Relaxed structures: In0.3125Ga0.6875As0.375Sb0.625/In0.25Al0.75Sb on InAs(001)

Each layer is strained to the substrate's lattice, and an alloy is one quasirandom cell.

A superlattice of the two layers (Al17As11Ga18In13Sb37), relaxed in r2SCAN:
96
Lattice="8.6069 0 0 0 8.6069 0 0 0 37.4099" pbc="T T T"
Ga 4.233 0.058 0.747
Ga 0.074 0.03 0.783
Ga 4.229 4.245 0.806
Ga 0.063 4.273 0.848
Sb 6.437 0.028 2.245
As 2.169 0.109 2.153
As 2.176 4.189 2.214
Sb 6.414 4.278 2.318
In 2.232 6.476 3.618
Ga 2.177 2.122 3.67
Ga 6.331 6.486 3.748
Ga 6.436 2.123 3.844
As 0.032 2.14 5.067
As 4.28 2.053 5.16
Sb 8.512 6.453 5.176
As 4.365 6.555 5.208
Ga 4.325 0.005 6.638
In 4.333 4.297 6.634
In 8.579 0.124 6.754
In 8.572 4.166 6.751
Sb 2.271 8.556 8.283
Sb 6.33 0.048 8.413
Sb 2.184 4.366 8.379
Sb 6.41 4.256 8.516
Ga 2.173 6.489 9.9
In 2.266 2.129 9.998
Ga 6.436 6.483 9.969
Ga 6.314 2.124 10.078
Sb 8.538 2.129 11.543
Sb 0.044 6.486 11.489
Sb 4.265 6.47 11.51
As 4.355 2.138 11.575
Ga 4.239 4.195 12.948
Ga 4.244 0.11 12.998
Ga 0.08 4.303 13.04
Ga 0.088 0.007 13.094
As 2.198 0.124 14.44
As 2.201 4.191 14.385
Sb 6.433 0.012 14.524
Sb 6.416 4.3 14.468
In 2.282 6.443 15.835
Ga 2.183 2.179 15.907
Ga 6.446 2.177 16.039
Ga 6.313 6.44 15.989
As 0.024 2.24 17.296
As 4.302 2.163 17.386
Sb 8.538 6.369 17.37
As 4.37 6.452 17.497
Al 4.344 0.034 18.773
Al 8.586 4.172 18.844
Al 4.337 4.275 18.79
In 8.586 0.116 18.863
Sb 2.169 4.277 20.312
Sb 2.272 0.02 20.393
Sb 6.352 0.04 20.534
Sb 6.446 4.25 20.456
Al 6.448 6.434 22.02
In 2.191 2.173 22.125
Al 6.425 2.165 22.127
In 2.165 6.43 22.074
Sb 4.414 6.441 23.726
Sb 8.505 6.452 23.707
Sb 4.392 2.159 23.819
Sb 8.531 2.15 23.758
Al 4.344 4.33 25.322
Al 8.568 4.319 25.306
Al 4.345 8.576 25.32
Al 8.57 8.587 25.306
Sb 2.159 4.389 26.821
Sb 2.153 8.519 26.835
Sb 6.449 4.306 26.926
Sb 6.46 8.603 26.939
In 2.175 2.159 28.513
Al 6.439 2.16 28.492
Al 2.173 6.444 28.502
Al 6.443 6.446 28.491
Sb 8.593 6.375 30.022
Sb 8.502 2.23 30.122
Sb 4.329 6.458 30.108
Sb 4.417 2.144 30.202
Al 4.366 4.327 31.724
Al 8.54 4.337 31.715
Al 4.375 8.578 31.741
In 8.538 8.573 31.733
Sb 2.143 4.321 33.155
Sb 2.233 8.592 33.261
Sb 6.458 4.344 33.412
Sb 6.376 8.57 33.514
In 2.134 2.187 34.926
Al 6.453 2.179 34.994
In 2.163 6.421 34.977
Al 6.442 6.428 35.107
Sb 4.347 2.179 36.594
Sb 8.547 2.171 36.638
Sb 4.328 6.429 36.722
Sb 8.582 6.437 36.707
